Relaxed surfaces of Ac2Be2O5 (C2/c)

Miller indices refer to the conventional cell with roughly a = 7.7 Å, b = 7.5 Å, c = 7.6 Å, beta = 91.2°. A slab's termination, or an adsorbate's site, needn't be the most stable one. Unless it was free, the lattice is the bulk crystal's, which may come from another functional.

A (111) slab (24 Ac, 24 Be and 60 O atoms), relaxed in r2SCAN:
108
Lattice="9.5246 0 0 0.4218 10.7359 0 0 0 28.825" pbc="T T F"
O 4.411 6.842 7.803
O 4.154 1.332 7.957
Ac 4.604 9.334 8.002
Ac 4.585 4.033 8.133
Be 5.951 6.736 8.325
O 6.585 5.337 8.365
O 2.308 9.415 8.519
O 2.157 4.033 8.617
O 6.503 8.145 8.752
Be 5.182 1.281 9.096
Be 0.88 4.078 9.432
Ac 2.548 6.691 9.421
Be 1.065 9.438 9.371
O 5.924 2.52 9.538
Ac 2.256 1.416 9.658
O 4.956 0.008 10.013
O 0.509 10.731 10.024
O 0.19 2.794 10.076
O 0.36 5.388 10.058
O 0.485 8.146 10.067
O 4.47 5.393 10.274
Ac 7.527 4.276 10.376
Ac 7.773 9.388 10.492
O 3.895 8.458 10.72
Be 9.196 1.335 10.926
Be 9.495 6.732 10.89
O 3.431 3.008 11.05
Be 4.619 9.784 11.274
O 7.944 6.836 11.404
O 7.748 1.305 11.541
Be 4.173 4.368 11.457
O 3.204 0.088 12.052
Ac 5.296 1.642 12.145
O 0.881 1.318 12.178
O 5.694 4.116 12.246
O 1.107 6.693 12.193
Ac 5.291 6.925 12.161
O 5.92 9.429 12.247
Ac 1.614 9.165 12.355
Ac 1.275 3.804 12.539
O 3.382 5.258 12.636
O 8.32 4.19 12.872
O 8.587 9.352 12.898
Be 2.279 0.991 13.105
Be 2.39 6.378 13.259
Be 6.848 4.131 13.443
Be 7.082 9.43 13.459
O 3.192 7.723 13.621
O 2.945 2.276 13.776
Ac 8.59 1.256 13.942
Ac 8.746 6.686 13.87
O 2.139 10.657 14.305
O 6.371 0.021 14.402
O 6.435 2.728 14.412
O 6.499 5.434 14.423
O 6.646 8.096 14.412
O 1.629 5.534 14.52
Ac 4.28 4.199 14.883
O 0.4 3.179 15.049
Ac 4.546 9.505 14.955
O 0.575 8.468 15.204
Be 6.023 1.324 15.382
Be 6.21 6.762 15.366
Be 1.377 9.814 15.566
Be 1.067 4.465 15.72
O 4.706 6.84 15.927
O 4.551 1.265 15.953
O 9.489 0.198 16.189
Ac 2.071 1.651 16.286
Ac 2.154 7.027 16.47
O 7.177 1.34 16.579
O 2.465 4.138 16.647
O 7.373 6.763 16.578
O 2.661 9.498 16.632
Ac 7.575 3.813 16.68
Ac 8.001 9.267 16.664
O 9.667 5.368 16.773
O 5.122 4.15 17.284
Be 8.698 1.087 17.368
O 5.348 9.355 17.421
Be 8.674 6.408 17.551
O 9.44 2.448 17.775
Be 3.674 4.121 17.899
Be 3.797 9.46 17.935
O 9.397 7.733 18.105
Ac 5.519 6.803 18.333
Ac 5.344 1.18 18.449
O 8.4 0.063 18.551
O 3.156 2.662 18.749
O 2.986 0.067 18.767
O 7.915 5.448 18.812
O 3.258 5.461 18.801
O 3.282 8.045 18.758
Ac 1.09 4.039 19.167
O 6.946 2.936 19.287
Be 2.466 1.378 19.393
Ac 1.22 9.501 19.404
Be 2.703 6.754 19.454
Be 7.688 4.175 19.729
O 6.789 8.047 20.073
O 1.189 1.423 20.208
O 1.459 6.776 20.306
O 6.285 0.119 20.46
Be 7.341 9.455 20.5
Ac 8.286 1.423 20.692
Ac 8.688 6.857 20.823
O 8.716 4.124 20.868
O 8.882 9.349 21.022

A (111) slab (12 Ac, 12 Be and 30 O atoms), relaxed in r2SCAN with the first 22 atoms held:
54
Lattice="5.3721 0 0 -0.3739 9.5172 0 0 0 29.5262" pbc="T T F"
O 2.24 0.271 12.219
Be 3.764 5.942 12.402
Be 0.887 0.955 12.711
O 3.795 4.46 12.989
Ac 3.639 1.956 13.502
O 3.726 7.131 13.601
O 4.934 9.485 13.635
O 1.143 2.321 13.67
Ac 1.23 7.496 13.769
O 1.074 4.992 14.282
Be 3.982 8.497 14.56
Be 1.105 3.511 14.869
O 2.629 9.181 15.052
Ac 3.847 5.331 15.373
O 2.475 3.129 15.795
O 5.161 3.129 15.795
O 4.974 7.888 15.795
Ac 1.104 0.927 16.217
O 1.947 6.594 16.537
Be 3.845 2.747 16.721
Be 0.595 7.278 17.029
O 3.877 1.266 17.308
O 2.095 3.394 8.115
Be 0.894 4.016 8.748
Ac 3.466 4.894 9.317
O 0.942 5.469 9.28
O 3.938 0.756 9.423
Ac 1.563 1.13 9.382
O 5.204 3.167 9.484
O 0.798 8.219 9.963
Be 4.254 2.088 10.279
Be 0.914 6.711 10.378
O 2.911 2.886 10.779
Ac 3.827 8.581 11.089
O 2.429 6.277 11.359
O 5.267 1.535 11.514
O 5.077 6.301 11.477
Ac 0.97 4.134 11.93
Ac 3.329 8.214 17.848
O 3.805 3.875 17.927
O 4.985 6.296 17.914
Ac 1.281 4.362 17.987
O 0.87 8.662 17.986
O 1.194 1.831 18.796
Be 4.04 5.256 18.933
Be 1.284 0.251 19.326
O 2.614 5.919 19.255
Ac 4.149 2.077 19.619
O 5.142 4.71 20.006
O 2.316 9.354 20.125
O 4.897 9.414 20.102
Ac 0.709 6.94 20.666
Be 3.633 8.741 20.781
O 3.884 7.456 21.472

A (112) slab (16 Ac, 16 Be and 40 O atoms), relaxed in r2SCAN with the first 30 atoms held:
72
Lattice="5.3721 0 0 -0.4555 13.4249 0 0 0 27.7593" pbc="T T F"
Be 1.105 0.843 11.738
O 1.074 2.435 11.659
O 3.726 4.679 11.702
Be 0.513 8.129 11.934
Ac 1.23 4.971 11.979
Ac 0.649 11.388 12.183
O 2.475 0.184 12.492
O 5.161 0.184 12.492
O 4.934 6.897 12.492
Ac 3.847 2.405 12.801
Ac 3.265 8.822 13.006
Be 3.982 5.664 13.05
Be 3.39 12.95 13.246
O 0.769 9.114 13.282
O 3.421 11.359 13.325
O 2.629 6.153 13.736
O 4.974 4.69 14.023
O 1.947 3.227 14.31
O 0.7 11.446 14.721
O 3.808 0.266 14.764
Be 0.731 9.855 14.8
Ac 1.312 0.557 15.04
Be 0.595 3.716 14.996
Ac 0.73 6.975 15.245
O 5.015 2.483 15.554
O 2.101 9.196 15.554
O 4.787 9.196 15.554
Ac 3.473 11.417 15.863
Be 4.064 1.251 16.112
Ac 3.347 4.409 16.068
O 5.224 0.334 8.211
O 1.607 11.99 8.317
O 1.049 6.994 8.704
O 3.604 9.171 8.716
Ac 1.152 9.673 8.728
Be 0.343 12.664 8.91
Be 1.011 5.518 9.015
Ac 0.736 2.335 9.153
O 5.07 4.742 9.431
O 2.286 4.7 9.495
Ac 3.664 6.992 9.612
O 4.876 11.338 9.799
Ac 3.124 13.068 9.789
Be 3.697 4.043 10.09
Be 3.885 10.051 10.054
O 3.807 2.43 10.161
O 1.191 0.183 10.298
O 2.482 10.455 10.787
O 4.87 9.033 11.028
O 1.92 7.539 11.421
Be 3.497 8.55 16.293
O 0.836 4.772 16.482
O 3.515 6.96 16.525
O 2.696 1.779 16.83
O 5.009 0.309 17.133
O 1.555 12.213 17.425
O 3.544 9.207 17.926
Ac 0.919 9.775 17.976
Be 0.806 5.415 18.074
Be 0.187 12.794 18.1
O 0.862 7.057 18.22
Ac 0.755 2.467 18.282
O 4.573 11.493 18.501
O 2.206 4.706 18.744
O 4.765 4.782 18.696
Ac 3.463 6.897 18.852
Be 3.526 10.452 18.914
Be 3.519 3.897 19.132
Ac 2.877 13.388 19.234
O 0.956 0.341 19.357
O 3.653 2.441 19.442
O 2.321 10.642 19.742

A (112) slab (32 Ac, 32 Be and 80 O atoms), relaxed in r2SCAN:
144
Lattice="10.7442 0 0 -0.4555 13.4249 0 0 0 28.0462" pbc="T T F"
O 5.288 0.35 8.167
O 1.509 12.012 8.213
O 7.151 12.117 8.362
O 6.415 7.014 8.716
O 0.932 7.055 8.652
O 3.617 9.132 8.668
O 9.003 9.171 8.735
Ac 6.602 9.72 8.718
Ac 1.171 9.52 8.752
Be 5.803 12.711 8.878
Be 6.407 5.525 8.988
Be 1.004 5.611 9.014
Ac 6.156 2.385 9.147
Ac 0.968 2.616 9.237
Be 0.447 12.357 9.182
O 5.085 4.743 9.376
O 7.683 4.696 9.408
O 2.295 4.793 9.435
O 10.471 4.756 9.403
Ac 3.816 7.017 9.7
Ac 9.028 6.986 9.675
O 4.904 11.363 9.653
Ac 3.143 13.066 9.651
O 10.253 11.324 9.805
O 0.954 0.27 10.011
O 9.201 2.415 9.99
O 3.673 2.472 9.963
Be 9.073 4.041 10.022
Be 3.706 4.101 10.044
Be 3.896 10.072 9.958
Be 9.275 10.032 10.08
Ac 8.48 13.068 10.091
O 6.572 0.183 10.304
O 2.493 10.565 10.611
O 7.868 10.54 10.738
O 10.274 9.037 11.043
O 4.901 9.069 10.975
O 1.909 7.545 11.381
O 7.304 7.553 11.395
Be 1.083 0.844 11.645
O 1.054 2.471 11.558
O 6.33 2.466 11.591
Be 6.469 0.863 11.745
O 3.717 4.688 11.665
O 9.104 4.701 11.676
Be 5.915 8.12 11.94
Ac 6.635 5.009 12.025
Be 0.531 8.113 11.998
Ac 1.254 5.084 12.086
Ac 5.904 11.365 12.146
Ac 0.715 11.337 12.246
O 2.482 0.208 12.298
O 5.188 0.221 12.548
O 7.882 0.229 12.499
O 10.571 0.23 12.476
O 4.936 6.885 12.492
Ac 3.827 2.394 12.652
Ac 9.229 2.446 12.728
O 10.325 6.916 12.655
Be 4.012 5.658 13.047
Be 9.357 5.689 13.114
Ac 3.305 8.766 13.057
Ac 8.642 8.855 13.062
O 3.368 11.377 13.24
Be 3.369 12.973 13.168
O 6.113 9.105 13.292
O 8.882 11.393 13.325
Be 8.8 12.973 13.266
O 0.862 9.112 13.356
O 2.689 6.139 13.835
O 7.999 6.121 13.85
O 4.993 4.703 14.004
O 10.328 4.677 14.042
O 1.888 3.241 14.211
O 7.322 3.259 14.196
O 3.715 0.268 14.69
O 5.983 11.412 14.721
O 9.208 0.274 14.754
Be 6.066 9.831 14.78
O 0.753 11.428 14.806
Be 5.964 3.691 14.932
Be 0.752 9.831 14.879
Ac 6.679 0.525 14.984
Ac 1.271 0.613 14.989
Be 0.564 3.722 14.999
Ac 6.092 6.934 15.318
O 4.996 2.464 15.391
Ac 0.749 6.986 15.394
O 7.439 9.151 15.548
O 10.132 9.159 15.498
O 10.384 2.495 15.554
O 4.75 9.149 15.57
O 2.095 9.172 15.748
Ac 3.406 11.468 15.8
Ac 8.961 11.44 15.9
Be 4.046 1.267 16.048
Ac 3.323 4.296 15.961
Ac 8.686 4.371 16.021
Be 9.405 1.26 16.106
Be 8.852 8.517 16.302
O 0.86 4.692 16.381
O 6.217 4.679 16.37
Be 3.494 8.535 16.401
O 3.523 6.909 16.488
O 8.991 6.914 16.456
O 2.668 1.834 16.665
O 8.017 1.826 16.651
O 5.047 0.343 17.003
O 10.42 0.311 17.071
O 6.998 12.265 17.309
O 1.629 12.24 17.435
O 8.749 9.196 17.742
Be 0.871 5.279 18.002
Be 6.248 5.339 18.024
O 3.623 9.11 18.036
Ac 6.385 9.737 17.955
Be 5.591 12.772 17.966
O 0.904 6.908 18.083
O 6.12 6.965 18.056
Be 0.225 12.733 18.088
O 4.613 11.481 18.241
Ac 0.761 2.363 18.347
Ac 6.293 2.394 18.371
Ac 0.979 9.739 18.395
O 9.962 11.441 18.393
O 2.282 4.587 18.611
O 4.85 4.624 18.643
O 7.638 4.684 18.638
O 10.236 4.637 18.67
Ac 3.609 6.764 18.81
Ac 9.165 6.995 18.899
Be 3.675 10.447 18.864
Be 3.573 3.769 19.032
Be 8.914 3.855 19.059
Be 9.062 10.093 19.169
O 6.317 0.209 19.312
O 8.906 2.366 19.331
Ac 8.263 13.085 19.328
Ac 2.951 13.285 19.294
O 0.96 0.248 19.378
O 3.645 2.325 19.394
O 7.715 10.688 19.684
O 2.613 10.792 19.833
O 10.033 9.03 19.879
